Relaxed structures from a DFT study of the aqueous cleavage of the Si-Si bond of Si(SiH3)(OH)2-SiH3 (a cluster model of silicon) by water (helped by HF); 3 further explicit waters

They can include metastable forms and fragments. Learned potentials proposed many of the starting structures.

The reactants' complex (1 F, 17 H, 6 O and 3 Si atoms, singlet), relaxed in B3LYP-D4 in a continuum of water:
27
pbc="F F F"
O -0.43 -0.907 -0.944
Si -1.025 -0.547 0.573
O 0.112 0.279 1.462
Si -1.322 -2.598 1.679
Si -2.961 0.781 0.349
O 2.264 -0.74 -1.114
F 2.123 1.528 -1.782
O -0.385 1.117 -2.666
O 2.692 -0.715 1.461
O 0.961 2.561 0.398
H -0.507 -0.196 -1.646
H 0.391 1.176 1.112
H -1.804 -2.376 3.068
H -0.033 -3.339 1.736
H -2.32 -3.434 0.961
H -3.937 0.149 -0.579
H -3.617 0.955 1.673
H -2.61 2.127 -0.179
H 2.248 0.338 -1.43
H 2.55 -0.773 -0.141
H 1.299 -0.991 -1.09
H -0.405 0.882 -3.607
H 0.552 1.359 -2.474
H 1.77 -0.415 1.644
H 2.762 -1.594 1.865
H 1.404 2.251 -0.43
H 0.229 3.122 0.098

The products' complex (1 F, 17 H, 6 O and 3 Si atoms, singlet), relaxed in B3LYP-D4 in a continuum of water:
27
pbc="F F F"
O -1.337 0.081 0.73
Si 0.064 0.954 0.891
O 0.764 0.512 2.29
Si -0.33 3.262 0.942
Si -0.525 1.67 -3.138
O 0.743 -3.187 1.058
F 1.975 -1.777 2.476
O 0.963 0.509 -0.433
O 0.943 -2.099 -1.352
O -1.723 -2.482 1.715
H -1.864 0.201 -0.076
H -1.554 1.202 -2.178
H 0.935 4.005 0.704
H -1.308 3.636 -0.113
H -0.878 3.661 2.265
H 0.306 2.725 -2.51
H -1.205 2.237 -4.331
H 0.327 0.534 -3.561
H 1.383 -2.487 1.777
H 0.99 -1.145 -1.11
H 1.232 -0.366 2.378
H -0.218 -3.015 1.295
H 1.806 0.957 -0.605
H 0.852 -2.834 0.124
H 1.771 -2.287 -1.819
H -2.431 -2.909 1.208
H -1.679 -1.559 1.375

An intermediate (1 F, 17 H, 6 O and 3 Si atoms, singlet), relaxed in B3LYP-D4 in a continuum of water:
27
pbc="F F F"
O -1.659 -0.474 -1.758
Si -1.486 0.14 -0.269
O -1.04 -1.022 0.852
Si -3.46 1.213 0.389
Si 0.769 -2.11 -3.149
O 2.208 0.31 -0.984
F 2.946 -0.815 0.969
O -0.18 1.166 -0.245
O 0.58 2.066 2.239
O 1.011 -0.528 2.414
H -0.9 -1.012 -2.208
H -1.643 -1.756 1.055
H -4.555 0.221 0.55
H -3.869 2.22 -0.625
H -3.246 1.902 1.689
H 1.138 -3.528 -2.738
H 0.984 -2.261 -4.648
H 2.154 -1.501 -2.86
H 2.092 -0.35 -1.713
H 2.577 -0.23 -0.086
H 1.867 -0.682 1.819
H 0.049 1.599 0.615
H 1.29 0.664 -0.762
H 1.346 2.662 2.282
H -0.091 2.458 2.822
H 0.218 -0.821 1.861
H 0.903 0.471 2.492

An intermediate (1 F, 17 H, 6 O and 3 Si atoms, singlet), relaxed in B3LYP-D4 in a continuum of water:
27
pbc="F F F"
O -1.35 1.134 -0.733
Si -0.167 0.937 0.484
O 0.168 -0.673 1.02
Si 1.074 2.799 1.276
Si -1.81 1.272 2.339
O -1.783 -0.879 -2.555
F 2.179 -2.017 0.935
O 1.071 0.582 -0.788
O 0.779 -1.228 -2.455
O 1.683 -3.407 -1.363
H -2.224 1.405 -0.414
H -0.408 -1.017 1.719
H 2.053 3.41 0.326
H 0.159 3.889 1.724
H 1.847 2.38 2.482
H -2.631 0.084 2.758
H -2.823 2.334 2.025
H -1.164 1.737 3.609
H -1.724 -0.15 -1.888
H -0.23 -1.241 -2.566
H 1.351 -1.431 0.959
H -2.32 -1.569 -2.135
H 1.324 1.364 -1.301
H 1.08 -2.115 -2.059
H 0.943 -0.46 -1.719
H 1.01 -4.088 -1.204
H 1.91 -3.055 -0.475
